Relaxed point defects in CdGeIn2N4 (I-42m)

Each is one defect in a periodic cell, named by the atoms that it adds and removes. Nearby atoms may have rearranged, and its site needn't be the most stable one. Unless it was free, the lattice is the bulk crystal's, which may come from another functional.

Cd in place of one Ge atom (Cd9Ge7In16N32, charge -1, atomic moments summing to 0.8 μB), relaxed in r2SCAN:
64
Lattice="-9.9396 0 0 0 -9.9396 0 -4.9698 -4.9698 9.2716" pbc="T T T"
Cd -9.942 -9.938 0.032
Ge -7.459 -7.464 0.023
Ge -2.476 -2.482 0.022
N -3.604 -8.514 1.043
N -1.427 -6.336 1.044
N -8.537 -8.526 1.128
N -6.37 -6.369 1.092
N -8.512 -3.586 1.063
N -3.572 -3.569 1.093
N -6.355 -1.429 1.063
N -1.415 -1.403 1.127
In -7.416 -9.942 2.289
In -2.526 -9.91 2.293
In -9.97 -7.415 2.294
In -4.959 -7.446 2.305
In -7.444 -4.965 2.31
In -2.495 -4.982 2.305
In -9.938 -2.525 2.288
In -4.977 -2.497 2.311
N -8.672 -11.209 3.391
N -11.196 -8.685 3.389
N -3.915 -11.018 3.517
N -6.025 -8.86 3.518
N -8.862 -6.026 3.516
N -3.91 -6.031 3.529
N -11.02 -3.916 3.518
N -6.038 -3.904 3.534
Cd -9.948 -9.936 4.649
Ge -4.968 -9.942 4.637
Cd -7.418 -7.417 4.601
Cd -2.516 -7.425 4.646
Ge -9.937 -4.972 4.637
Ge -4.971 -4.97 4.641
Cd -2.524 -2.524 4.601
Cd -7.416 -2.524 4.677
N -3.908 -8.86 5.749
N -11.02 -6.032 5.749
N -6.037 -6.035 5.743
N -3.906 -3.905 5.744
N -6.027 -11.019 5.755
N -8.861 -3.914 5.755
N -11.199 -11.224 5.871
N -8.659 -8.683 5.869
In -9.962 -12.472 6.988
In -4.959 -12.433 6.968
In -12.455 -9.964 6.965
In -7.41 -9.919 6.987
In -9.917 -7.425 6.964
In -4.978 -7.448 6.962
In -12.432 -4.963 6.962
In -7.447 -4.982 6.967
N -8.531 -11.35 8.141
N -11.348 -8.532 8.139
N -11.371 -13.543 8.227
N -6.373 -13.507 8.177
N -13.525 -11.361 8.216
N -6.338 -8.51 8.226
N -13.509 -6.372 8.178
N -8.519 -6.355 8.215
Cd -9.938 -9.941 9.228
Ge -12.419 -7.461 9.249
Ge -7.463 -12.417 9.251
Cd -14.904 -9.939 9.27
Cd -9.941 -4.977 9.27

Cd in place of one In atom (Cd9Ge8In15N32, charge -1), relaxed in r2SCAN:
64
Lattice="-9.9396 0 0 0 -9.9396 0 -4.9698 -4.9698 9.2716" pbc="T T T"
Cd -9.941 -9.916 0.007
Cd -9.94 -4.991 0.004
N -8.484 -8.582 1.049
N -1.459 -6.323 1.049
N -3.571 -8.532 1.093
N -6.37 -6.376 1.093
N -8.533 -3.565 1.092
N -3.566 -3.553 1.097
N -6.376 -1.416 1.096
N -1.408 -1.405 1.092
In -7.462 -9.938 2.312
In -2.484 -9.935 2.319
Cd -9.94 -7.452 2.314
In -4.971 -7.454 2.32
In -7.457 -4.975 2.32
In -2.48 -4.971 2.312
In -9.94 -2.485 2.312
In -4.97 -2.484 2.315
N -8.865 -11.023 3.539
N -3.905 -11.017 3.535
N -6.05 -8.863 3.54
N -3.893 -6.044 3.541
N -11.018 -3.886 3.54
N -6.037 -3.889 3.534
N -11.068 -8.912 3.58
N -8.814 -5.994 3.582
Ge -9.96 -9.95 4.637
Ge -4.972 -9.94 4.64
Cd -12.403 -7.453 4.615
Cd -7.479 -7.455 4.617
Ge -9.919 -4.958 4.639
Ge -4.969 -4.969 4.639
Cd -7.451 -2.485 4.628
Cd -2.491 -2.483 4.627
N -11.027 -11.034 5.746
N -6.049 -11.018 5.741
N -8.869 -8.874 5.737
N -3.898 -8.86 5.737
N -11.012 -6.034 5.736
N -6.046 -6.047 5.736
N -8.854 -3.872 5.748
N -3.894 -3.889 5.74
In -12.427 -9.942 6.948
In -9.94 -7.455 6.94
In -7.454 -4.967 6.949
In -9.941 -12.424 6.951
In -4.971 -12.424 6.965
In -7.458 -9.939 6.956
In -4.971 -7.454 6.951
In -12.423 -4.971 6.955
N -11.331 -13.509 8.155
N -6.394 -13.494 8.168
N -13.487 -11.355 8.168
N -8.551 -11.34 8.157
N -11.348 -8.53 8.163
N -6.379 -8.527 8.165
N -13.503 -6.382 8.166
N -8.533 -6.379 8.164
Ge -12.412 -12.446 9.269
Ge -7.466 -12.404 9.269
Cd -9.94 -9.935 9.267
Ge -12.425 -7.457 9.267
Ge -7.454 -7.453 9.267
Cd -9.942 -4.973 9.266

Ge in place of one N atom (Cd8Ge9In16N31, charge +1, atomic moments summing to 1.4 μB), loosely relaxed in r2SCAN:
64
Lattice="-9.9396 0 0 0 -9.9396 0 -4.9698 -4.9698 9.2716" pbc="T T T"
Cd -4.984 -9.922 0.006
Ge -2.487 -7.447 0.005
Ge -7.437 -2.493 0.01
Ge -2.513 -2.515 0.005
Ge -8.659 -8.689 1.04
N -3.552 -8.529 1.103
N -6.331 -6.313 1.057
N -1.442 -6.325 1.097
N -3.581 -3.583 1.087
N -8.533 -3.549 1.106
N -6.324 -1.451 1.105
N -1.461 -1.47 1.15
In -2.496 -9.946 2.327
In -4.978 -7.455 2.298
In -7.452 -4.962 2.306
In -2.525 -4.934 2.335
In -9.937 -2.493 2.344
In -4.935 -2.525 2.338
In -7.336 -10.191 2.555
In -10.176 -7.298 2.552
N -3.884 -11.033 3.544
N -3.916 -6.044 3.529
N -11.032 -3.893 3.547
N -6.045 -3.91 3.543
N -11.074 -8.892 3.618
N -6.01 -8.865 3.559
N -8.854 -6.002 3.572
N -8.873 -11.13 3.671
Ge -4.931 -9.947 4.648
Cd -7.45 -7.461 4.609
Cd -12.418 -12.418 4.66
Ge -9.925 -9.953 4.67
Cd -2.53 -7.394 4.662
Ge -4.972 -4.975 4.651
Ge -9.951 -4.932 4.663
Cd -7.394 -2.552 4.71
N -11.017 -11.01 5.745
N -6.027 -11.007 5.739
N -8.85 -8.849 5.735
N -3.883 -8.825 5.701
N -6.055 -6.052 5.743
N -11.016 -6.036 5.737
N -3.893 -3.894 5.744
N -8.857 -3.897 5.75
In -9.875 -12.381 6.909
In -7.432 -9.927 6.942
In -12.379 -9.839 6.879
In -4.983 -7.488 6.92
In -9.921 -7.43 6.947
In -7.482 -4.988 6.935
In -4.942 -12.409 6.956
In -12.415 -4.949 6.957
N -13.476 -11.211 8.049
N -11.279 -13.458 8.094
N -6.394 -13.479 8.141
N -13.475 -6.412 8.133
N -8.501 -11.332 8.16
N -11.324 -8.5 8.162
N -6.375 -8.525 8.178
N -8.532 -6.368 8.192
Cd -5.222 -5.239 9.038
Ge -12.309 -12.234 9.073
Cd -9.905 -9.906 9.214
Cd -14.897 -9.932 9.268

Ge in place of one N atom (Cd8Ge9In16N31, charge +3), loosely relaxed in r2SCAN:
64
Lattice="-9.9396 0 0 0 -9.9396 0 -4.9698 -4.9698 9.2716" pbc="T T T"
Cd -9.826 -9.787 0.023
N -1.509 -6.287 0.988
N -8.571 -3.489 1.023
N -1.351 -1.347 1.028
N -3.532 -8.561 1.055
N -3.53 -3.508 1.089
N -6.341 -1.393 1.111
N -6.706 -6.694 1.318
In -10.347 -7.492 2.238
In -7.437 -4.765 2.214
In -2.511 -10.007 2.283
In -4.838 -7.478 2.29
In -2.501 -4.908 2.316
In -9.972 -2.469 2.286
In -4.916 -2.476 2.329
In -7.335 -10.187 2.547
Ge -7.838 -7.613 2.588
N -8.858 -6.061 3.312
N -3.883 -6.036 3.503
N -10.976 -3.919 3.506
N -6.03 -3.89 3.507
N -8.894 -11.081 3.585
N -3.884 -11.013 3.559
N -11.082 -8.914 3.551
N -5.963 -8.822 3.575
Ge -9.937 -9.941 4.641
Ge -9.919 -5.01 4.59
Ge -4.957 -4.973 4.612
Cd -12.393 -2.487 4.623
Ge -4.899 -9.929 4.697
Cd -2.526 -7.46 4.652
Cd -7.443 -2.547 4.682
Cd -7.293 -7.562 5.128
N -11.019 -11.01 5.716
N -6.059 -11.007 5.703
N -10.99 -6.096 5.666
N -8.846 -3.962 5.704
N -3.878 -3.884 5.677
N -8.878 -8.892 5.78
N -3.864 -8.839 5.793
N -5.978 -6.008 5.797
In -9.957 -12.452 6.872
In -4.966 -12.424 6.882
In -12.4 -4.978 6.852
In -7.444 -9.996 6.985
In -12.373 -9.923 6.951
In -9.948 -7.44 6.966
In -4.893 -7.426 7.041
In -7.433 -4.953 6.99
N -11.353 -13.52 8.108
N -6.359 -13.46 8.148
N -13.523 -11.303 8.096
N -6.388 -8.514 8.13
N -8.62 -11.366 8.154
N -11.336 -8.525 8.22
N -8.534 -6.362 8.157
N -13.455 -6.281 8.189
Ge -12.615 -12.568 9.094
Ge -7.496 -12.428 9.203
Cd -9.85 -9.852 9.193
Cd -4.967 -9.921 9.218
Ge -7.426 -7.418 9.235
Cd -9.954 -4.955 9.231
Ge -12.409 -7.394 9.262

Ge in place of one N atom (Cd8Ge9In16N31, charge +5), loosely relaxed in r2SCAN:
64
Lattice="-9.9396 0 0 0 -9.9396 0 -4.9698 -4.9698 9.2716" pbc="T T T"
N -1.442 -6.316 1.038
N -6.314 -1.446 1.038
N -3.506 -8.566 1.059
N -3.557 -3.557 1.089
N -8.567 -3.504 1.066
N -1.423 -1.422 1.117
N -6.605 -6.608 1.311
In -2.508 -9.987 2.322
In -4.751 -7.454 2.299
In -2.493 -4.92 2.319
In -7.455 -4.752 2.31
In -9.988 -2.505 2.327
In -4.918 -2.495 2.321
In -7.421 -10.315 2.401
In -10.3 -7.426 2.397
Ge -7.692 -7.7 2.46
N -6.185 -8.73 3.404
N -8.73 -6.189 3.416
N -3.977 -10.947 3.526
N -3.876 -6.017 3.531
N -10.952 -3.976 3.529
N -6.019 -3.867 3.541
N -8.908 -11.089 3.595
N -11.084 -8.912 3.586
Ge -5.021 -9.896 4.644
Ge -9.901 -5.023 4.646
Ge -4.96 -4.96 4.634
Cd -2.484 -2.48 4.591
Ge -9.941 -9.945 4.657
Cd -2.518 -7.424 4.666
Cd -7.428 -2.521 4.688
Cd -7.44 -7.432 5.136
N -11.041 -11.035 5.708
N -6.083 -10.976 5.719
N -3.952 -8.794 5.695
N -10.983 -6.093 5.713
N -8.814 -3.96 5.71
N -3.864 -3.866 5.69
N -8.895 -8.894 5.793
N -5.993 -5.991 5.803
In -9.887 -12.433 6.829
In -12.438 -9.873 6.82
In -4.964 -12.416 6.871
In -12.415 -4.974 6.868
In -7.455 -9.961 7.003
In -9.964 -7.458 7.003
In -4.942 -7.435 7.008
In -7.434 -4.943 7.012
N -11.301 -13.529 8.127
N -13.515 -11.292 8.119
N -6.308 -13.46 8.184
N -8.585 -11.381 8.173
N -11.386 -8.583 8.173
N -6.377 -8.521 8.163
N -8.522 -6.381 8.161
N -13.462 -6.306 8.187
Ge -12.226 -12.226 8.934
Ge -7.45 -12.423 9.24
Cd -9.859 -9.855 9.174
Ge -12.424 -7.453 9.243
Cd -5.074 -5.072 9.17
Cd -4.971 -9.901 9.26
Ge -7.452 -7.456 9.258
Cd -9.902 -4.976 9.259

Ge in place of one N atom (Cd8Ge9In16N31, charge -1), loosely relaxed in r2SCAN:
64
Lattice="-9.9396 0 0 0 -9.9396 0 -4.9698 -4.9698 9.2716" pbc="T T T"
Cd -4.989 -9.928 0.007
Cd -9.927 -4.999 0.011
Ge -2.514 -2.516 0.007
Ge -8.72 -8.693 1.003
N -3.56 -8.531 1.106
N -6.288 -6.291 1.067
N -1.489 -6.308 1.103
N -8.529 -3.563 1.103
N -3.584 -3.577 1.093
N -6.318 -1.479 1.094
N -1.468 -1.472 1.14
In -2.467 -9.927 2.331
In -4.977 -7.456 2.318
In -7.456 -4.984 2.315
In -2.532 -4.935 2.34
In -9.926 -2.475 2.331
In -4.942 -2.522 2.336
In -7.352 -10.099 2.458
In -10.111 -7.336 2.484
N -3.875 -11.036 3.536
N -11.04 -3.873 3.539
N -8.86 -11.099 3.645
N -5.99 -8.876 3.581
N -8.874 -5.976 3.594
N -3.914 -6.039 3.555
N -6.043 -3.911 3.551
N -11.111 -8.86 3.662
Ge -9.938 -9.939 4.647
Cd -7.47 -7.468 4.567
Cd -12.424 -12.421 4.67
Ge -4.917 -9.958 4.655
Cd -2.525 -7.385 4.7
Ge -4.975 -4.973 4.669
Ge -9.959 -4.912 4.662
Cd -7.39 -2.516 4.687
N -11.009 -11.012 5.733
N -8.85 -8.852 5.731
N -3.881 -8.85 5.722
N -6.067 -6.063 5.738
N -8.848 -3.87 5.723
N -6.006 -11.021 5.756
N -11.021 -6 5.759
N -3.896 -3.894 5.766
In -9.864 -12.374 6.897
In -12.376 -9.867 6.896
In -7.43 -9.933 6.934
In -4.996 -7.504 6.916
In -9.929 -7.43 6.932
In -7.5 -4.985 6.919
In -4.94 -12.425 7.017
In -12.426 -4.939 7.02
N -6.466 -13.473 8.095
N -11.234 -13.444 8.084
N -13.442 -11.242 8.085
N -13.468 -6.482 8.081
N -8.512 -11.312 8.156
N -11.305 -8.517 8.155
N -6.379 -8.54 8.185
N -8.534 -6.379 8.181
Cd -5.185 -5.21 9.051
Ge -12.29 -12.302 9.151
Cd -9.898 -9.902 9.217
Ge -7.471 -12.409 9.268
Ge -12.405 -7.48 9.262

Ge in place of one N atom (Cd8Ge9In16N31, charge +2, atomic moments summing to 2.1 μB), loosely relaxed in r2SCAN:
64
Lattice="-9.9396 0 0 0 -9.9396 0 -4.9698 -4.9698 9.2716" pbc="T T T"
Cd -4.959 -9.936 0.008
Ge -2.493 -7.447 0.007
Cd -9.933 -4.959 0.004
Ge -7.445 -2.494 0.009
Ge -8.695 -8.692 1.03
N -3.552 -8.531 1.105
N -6.327 -6.329 1.086
N -1.447 -6.322 1.093
N -8.532 -3.551 1.105
N -3.58 -3.576 1.09
N -1.463 -1.462 1.14
N -6.325 -1.445 1.098
In -2.498 -9.949 2.325
In -4.955 -7.462 2.319
In -7.457 -4.954 2.318
In -2.526 -4.93 2.336
In -9.947 -2.497 2.326
In -4.93 -2.525 2.341
In -7.282 -10.192 2.562
In -10.191 -7.282 2.559
N -3.887 -11.029 3.545
N -3.91 -6.04 3.539
N -11.031 -3.887 3.542
N -6.046 -3.904 3.544
N -8.882 -11.08 3.619
N -11.082 -8.885 3.614
N -6.005 -8.857 3.576
N -8.854 -6.004 3.573
Cd -7.455 -7.455 4.618
Cd -12.42 -12.421 4.653
Ge -4.928 -9.952 4.658
Ge -9.935 -9.934 4.671
Cd -2.533 -7.398 4.674
Ge -4.973 -4.971 4.654
Ge -9.954 -4.93 4.655
Cd -7.401 -2.536 4.692
N -11.018 -11.013 5.743
N -6.033 -11.008 5.742
N -8.852 -8.85 5.736
N -3.878 -8.839 5.722
N -6.053 -6.051 5.743
N -11.011 -6.035 5.735
N -8.853 -3.884 5.73
N -3.891 -3.89 5.743
In -9.864 -12.381 6.898
In -4.955 -12.42 6.948
In -12.382 -9.854 6.894
In -7.438 -9.927 6.948
In -4.988 -7.489 6.922
In -9.927 -7.436 6.948
In -12.421 -4.96 6.944
In -7.488 -4.989 6.923
N -11.265 -13.484 8.096
N -6.407 -13.477 8.135
N -13.474 -11.261 8.094
N -13.477 -6.409 8.134
N -8.517 -11.333 8.168
N -11.332 -8.513 8.171
N -6.374 -8.53 8.178
N -8.531 -6.373 8.18
Cd -5.241 -5.242 9.01
Ge -12.227 -12.228 9.057
Cd -9.898 -9.897 9.22
Ge -7.483 -7.484 9.27

Ge in place of one N atom (Cd8Ge9In16N31, charge +4, atomic moments summing to 0.7 μB), loosely relaxed in r2SCAN:
64
Lattice="-9.9396 0 0 0 -9.9396 0 -4.9698 -4.9698 9.2716" pbc="T T T"
N -1.466 -6.302 1.02
N -3.511 -8.564 1.053
N -8.564 -3.503 1.051
N -3.545 -3.536 1.087
N -6.32 -1.427 1.065
N -1.388 -1.389 1.077
N -6.643 -6.649 1.31
In -2.506 -9.995 2.304
In -4.783 -7.46 2.285
In -10.316 -7.437 2.346
In -2.496 -4.913 2.318
In -7.443 -4.768 2.27
In -9.981 -2.495 2.307
In -4.915 -2.487 2.326
In -7.382 -10.27 2.457
Ge -7.741 -7.68 2.509
N -8.78 -6.134 3.396
N -3.936 -10.973 3.542
N -6.086 -8.772 3.476
N -3.879 -6.025 3.518
N -10.962 -3.952 3.522
N -6.025 -3.876 3.528
N -8.903 -11.086 3.587
N -11.08 -8.911 3.569
Ge -9.937 -9.942 4.649
Ge -9.907 -5.015 4.629
Ge -4.957 -4.965 4.625
Cd -2.471 -2.478 4.606
Ge -4.977 -9.9 4.659
Cd -2.523 -7.438 4.664
Cd -7.438 -2.533 4.689
Cd -7.4 -7.458 5.115
N -11.028 -11.022 5.709
N -6.076 -10.985 5.705
N -3.916 -8.813 5.735
N -10.988 -6.093 5.694
N -8.83 -3.954 5.716
N -3.869 -3.875 5.684
N -8.887 -8.888 5.784
N -5.988 -5.996 5.801
In -9.926 -12.436 6.86
In -4.961 -12.41 6.87
In -12.411 -9.9 6.878
In -12.408 -4.975 6.866
In -7.45 -9.97 6.988
In -9.958 -7.449 6.988
In -4.925 -7.433 7.02
In -7.433 -4.944 7.006
N -11.32 -13.525 8.112
N -13.518 -11.292 8.098
N -6.325 -13.455 8.165
N -8.593 -11.37 8.164
N -11.362 -8.56 8.191
N -6.38 -8.521 8.152
N -8.526 -6.372 8.16
N -13.46 -6.302 8.187
Ge -12.459 -12.437 9.038
Ge -7.464 -12.421 9.223
Cd -9.861 -9.86 9.181
Cd -4.963 -9.914 9.238
Ge -12.415 -7.432 9.249
Ge -7.439 -7.439 9.248
Cd -9.925 -4.963 9.243
Cd -4.977 -4.958 9.221

Ge in place of one Cd atom (Cd7Ge9In16N32, charge +2), loosely relaxed in r2SCAN:
64
Lattice="-9.9396 0 0 0 -9.9396 0 -4.9698 -4.9698 9.2716" pbc="T T T"
Ge -2.43 -7.509 0.057
Ge -7.505 -2.434 0.058
N -8.732 -8.733 0.961
N -1.206 -1.206 0.961
N -3.545 -8.566 1.106
N -6.457 -6.458 1.087
N -1.374 -6.395 1.106
N -8.565 -3.546 1.107
N -3.483 -3.484 1.086
N -6.393 -1.375 1.107
In -4.978 -7.474 2.298
In -7.472 -4.981 2.299
In -2.467 -4.963 2.297
In -4.959 -2.469 2.298
In -7.473 -9.958 2.351
In -2.466 -9.924 2.352
In -9.956 -7.476 2.352
In -9.922 -2.467 2.351
N -3.878 -11.013 3.53
N -6.062 -8.869 3.531
N -8.868 -6.063 3.531
N -3.895 -6.046 3.479
N -11.011 -3.88 3.53
N -6.046 -3.894 3.481
N -8.871 -11.01 3.577
N -11.011 -8.87 3.578
Cd -12.412 -12.414 4.643
Ge -4.968 -9.941 4.638
Cd -7.467 -7.469 4.646
Cd -2.498 -7.441 4.614
Ge -9.938 -4.971 4.638
Ge -4.969 -4.971 4.581
Cd -7.442 -2.497 4.612
Ge -9.939 -9.941 4.69
N -6.045 -11.031 5.741
N -3.894 -8.844 5.74
N -11.035 -6.045 5.74
N -6.043 -6.041 5.69
N -8.848 -3.895 5.741
N -3.899 -3.897 5.69
N -11.019 -11.018 5.786
N -8.863 -8.862 5.787
In -4.954 -12.445 6.918
In -4.986 -7.435 6.917
In -12.445 -4.954 6.918
In -7.434 -4.986 6.918
In -9.934 -12.442 6.972
In -12.442 -9.933 6.97
In -7.438 -9.947 6.973
In -9.948 -7.438 6.971
N -11.368 -13.535 8.163
N -13.535 -11.365 8.163
N -8.454 -11.427 8.184
N -11.427 -8.454 8.181
N -6.345 -8.512 8.163
N -8.514 -6.345 8.163
N -6.179 -13.701 8.311
N -13.697 -6.182 8.308
Ge -12.479 -12.48 9.216
Ge -7.399 -7.4 9.216
Cd -9.94 -9.941 9.268
Cd -4.97 -9.939 9.266
Cd -9.94 -4.97 9.265
Ge -4.968 -4.971 9.266

Ge in place of one In atom (Cd8Ge9In15N32, charge +1), relaxed in r2SCAN:
64
Lattice="-9.9396 0 0 0 -9.9396 0 -4.9698 -4.9698 9.2716" pbc="T T T"
Cd -9.943 -9.932 0.014
Ge -2.439 -7.504 0.019
Ge -7.501 -7.406 0.018
Cd -9.941 -4.978 0.019
Ge -7.463 -2.482 0.018
Ge -2.476 -2.488 0.017
N -3.557 -8.535 1.099
N -6.387 -6.371 1.099
N -8.54 -3.564 1.117
N -3.547 -3.585 1.11
N -6.394 -1.381 1.11
N -1.403 -1.402 1.116
N -8.667 -8.389 1.222
N -1.274 -6.524 1.228
In -7.48 -9.913 2.32
In -2.46 -9.914 2.313
Ge -9.937 -7.455 2.318
In -4.972 -7.454 2.304
In -7.482 -4.994 2.313
In -2.461 -4.997 2.319
In -9.941 -2.484 2.328
In -4.969 -2.485 2.315
N -10.874 -8.73 3.409
N -9.007 -6.177 3.407
N -8.86 -11.006 3.532
N -3.872 -10.998 3.523
N -6.05 -8.857 3.517
N -3.892 -6.051 3.515
N -11.023 -3.901 3.531
N -6.07 -3.908 3.523
Ge -9.893 -9.894 4.616
Ge -4.967 -9.93 4.618
Cd -7.462 -7.454 4.608
Cd -2.479 -7.451 4.608
Ge -9.99 -5.017 4.615
Ge -4.972 -4.978 4.617
Cd -7.463 -2.489 4.625
Cd -2.48 -2.479 4.623
N -11.003 -10.971 5.7
N -6.047 -11.011 5.714
N -8.844 -8.837 5.745
N -3.879 -8.846 5.71
N -11.038 -6.07 5.747
N -6.061 -6.06 5.71
N -8.881 -3.939 5.699
N -3.894 -3.897 5.713
In -4.972 -12.426 6.922
In -12.424 -9.925 6.948
In -7.457 -4.985 6.947
In -9.94 -12.424 6.951
In -7.441 -9.94 6.954
In -9.941 -7.455 6.979
In -4.971 -7.455 6.953
In -12.44 -4.968 6.956
N -11.396 -13.482 8.203
N -6.358 -13.519 8.156
N -8.485 -11.364 8.203
N -13.527 -11.329 8.156
N -11.356 -8.529 8.189
N -6.366 -8.545 8.194
N -13.516 -6.365 8.194
N -8.527 -6.38 8.189
Cd -9.945 -14.901 9.268
Cd -9.935 -9.945 9.269

In in place of one N atom (Cd8Ge8In17N31, charge +2), loosely relaxed in r2SCAN:
64
Lattice="-9.9396 0 0 0 -9.9396 0 -4.9698 -4.9698 9.2716" pbc="T T T"
Cd -4.901 -9.936 0.035
Cd -0.034 -4.899 0.012
Ge -2.533 -2.534 0.019
Ge -7.413 -2.495 0.061
In -8.055 -9.53 0.5
N -3.545 -8.509 1.099
N -1.385 -6.386 1.062
N -6.374 -6.29 1.081
N -3.58 -3.598 1.115
N -8.54 -3.527 1.115
N -1.501 -1.49 1.203
N -6.345 -1.378 1.163
In -9.904 -7.458 2.25
In -4.989 -7.44 2.288
In -2.483 -4.994 2.306
In -7.45 -4.912 2.335
In -2.505 -9.908 2.371
In -9.933 -2.482 2.365
In -4.905 -2.488 2.366
In -7.332 -10.201 2.881
N -10.928 -8.882 3.491
N -8.842 -6.063 3.491
N -3.909 -6.044 3.51
N -11.035 -3.915 3.519
N -3.877 -10.978 3.588
N -5.983 -8.8 3.618
N -6.042 -3.869 3.556
N -8.907 -11.203 3.789
Cd -2.453 -7.442 4.531
Cd -12.393 -12.404 4.622
Ge -9.963 -5.001 4.584
Ge -4.96 -4.967 4.621
Ge -9.943 -9.95 4.701
Ge -4.896 -9.876 4.707
Cd -7.45 -7.42 4.658
Cd -7.414 -2.617 4.801
N -6.038 -10.966 5.722
N -8.851 -8.843 5.742
N -3.851 -8.725 5.734
N -11.009 -6.092 5.685
N -3.892 -3.863 5.703
N -11.059 -10.989 5.78
N -6.037 -6.013 5.752
N -8.961 -3.942 5.755
In -12.392 -4.956 6.787
In -9.961 -12.41 6.949
In -4.947 -12.385 6.913
In -12.394 -9.792 6.901
In -7.535 -4.995 6.88
In -7.444 -9.919 6.953
In -9.921 -7.433 6.951
In -4.963 -7.403 6.969
N -13.56 -11.139 8.039
N -6.452 -13.423 8.056
N -11.462 -13.483 8.238
N -8.561 -11.323 8.153
N -11.333 -8.464 8.184
N -6.38 -8.489 8.167
N -8.528 -6.371 8.195
N -13.446 -6.236 8.269
Cd -5.579 -5.147 9.069
Ge -7.482 -12.385 9.25
Ge -12.467 -12.087 9.153
Cd -9.922 -9.889 9.236

In in place of one N atom (Cd8Ge8In17N31, charge +4), loosely relaxed in r2SCAN:
64
Lattice="-9.9396 0 0 0 -9.9396 0 -4.9698 -4.9698 9.2716" pbc="T T T"
Cd -4.847 -9.947 0.02
Cd -0.046 -4.919 0.018
Ge -7.463 -2.495 0.045
Ge -2.522 -2.517 0.013
In -7.888 -9.553 0.492
N -3.546 -8.508 1.09
N -1.385 -6.393 1.076
N -6.371 -6.312 1.097
N -3.585 -3.558 1.13
N -8.555 -3.538 1.104
N -1.484 -1.458 1.169
N -6.474 -1.273 1.176
In -2.507 -9.917 2.349
In -9.982 -7.47 2.339
In -4.959 -7.443 2.29
In -2.487 -4.983 2.314
In -7.475 -4.921 2.326
In -9.966 -2.5 2.334
In -4.917 -2.467 2.372
In -7.223 -10.298 3.103
N -10.995 -8.89 3.533
N -8.854 -6.069 3.485
N -3.917 -6.038 3.505
N -11.04 -3.908 3.526
N -6.058 -3.865 3.522
N -3.887 -10.964 3.578
N -5.969 -8.768 3.63
N -8.953 -11.163 3.718
Cd -2.486 -7.434 4.549
Cd -12.4 -12.398 4.61
Ge -9.975 -5.008 4.582
Ge -4.975 -4.96 4.604
Ge -9.974 -9.942 4.708
Ge -4.871 -9.858 4.719
Cd -7.465 -7.402 4.664
Cd -7.46 -2.675 4.784
N -6.072 -10.962 5.668
N -8.86 -8.85 5.73
N -11.019 -6.096 5.684
N -6.042 -6.008 5.738
N -3.904 -3.852 5.678
N -11.072 -10.997 5.799
N -3.852 -8.734 5.785
N -8.951 -3.968 5.757
In -12.428 -4.974 6.751
In -9.907 -12.407 6.904
In -4.979 -12.398 6.873
In -12.401 -9.797 6.933
In -9.933 -7.439 6.939
In -7.514 -5.007 6.906
In -7.453 -9.912 6.951
In -4.989 -7.388 6.979
N -6.449 -13.421 8.057
N -13.558 -11.233 8.096
N -11.421 -13.528 8.199
N -8.564 -11.319 8.161
N -11.337 -8.459 8.215
N -6.382 -8.5 8.172
N -8.538 -6.389 8.182
N -13.466 -6.22 8.265
Ge -12.24 -12.047 9.008
Cd -5.476 -5.079 9.1
Ge -7.475 -12.387 9.248
Cd -9.893 -9.865 9.248

In in place of one N atom (Cd8Ge8In17N31, charge +3, atomic moments summing to 0.7 μB), loosely relaxed in r2SCAN:
64
Lattice="-9.9396 0 0 0 -9.9396 0 -4.9698 -4.9698 9.2716" pbc="T T T"
Cd -4.86 -9.942 0.023
Cd -0.044 -4.91 0.021
Ge -7.447 -2.498 0.047
Ge -2.524 -2.519 0.015
In -7.938 -9.544 0.484
N -3.545 -8.508 1.098
N -1.388 -6.389 1.07
N -6.37 -6.309 1.093
N -3.583 -3.566 1.123
N -8.549 -3.535 1.11
N -1.485 -1.465 1.179
N -6.433 -1.301 1.158
In -9.952 -7.473 2.294
In -4.968 -7.444 2.299
In -2.49 -4.985 2.31
In -7.468 -4.921 2.329
In -9.955 -2.494 2.348
In -2.505 -9.915 2.359
In -4.922 -2.466 2.362
In -7.28 -10.238 3.013
N -10.969 -8.885 3.52
N -8.855 -6.071 3.481
N -3.911 -6.04 3.511
N -11.041 -3.913 3.524
N -6.053 -3.866 3.528
N -3.886 -10.97 3.582
N -5.971 -8.775 3.64
N -8.943 -11.181 3.751
Cd -2.474 -7.438 4.548
Cd -12.402 -12.401 4.614
Ge -9.97 -5.007 4.58
Ge -4.971 -4.961 4.607
Ge -9.968 -9.945 4.708
Ge -4.883 -9.871 4.72
Cd -7.465 -7.405 4.666
Cd -7.435 -2.64 4.784
N -6.053 -10.969 5.703
N -8.858 -8.85 5.738
N -11.013 -6.093 5.687
N -6.041 -6.009 5.741
N -8.946 -3.957 5.745
N -3.902 -3.858 5.688
N -11.07 -10.997 5.795
N -3.851 -8.734 5.77
In -12.418 -4.969 6.762
In -9.92 -12.411 6.911
In -4.967 -12.401 6.896
In -12.404 -9.801 6.926
In -9.93 -7.439 6.946
In -7.519 -4.997 6.895
In -7.448 -9.916 6.954
In -4.982 -7.394 6.971
N -6.454 -13.424 8.061
N -13.565 -11.204 8.086
N -11.427 -13.512 8.204
N -8.565 -11.321 8.158
N -11.334 -8.467 8.206
N -6.381 -8.495 8.171
N -8.531 -6.381 8.183
N -13.46 -6.231 8.262
Ge -12.312 -12.07 9.057
Cd -5.497 -5.098 9.09
Ge -7.48 -12.386 9.25
Cd -9.9 -9.874 9.247
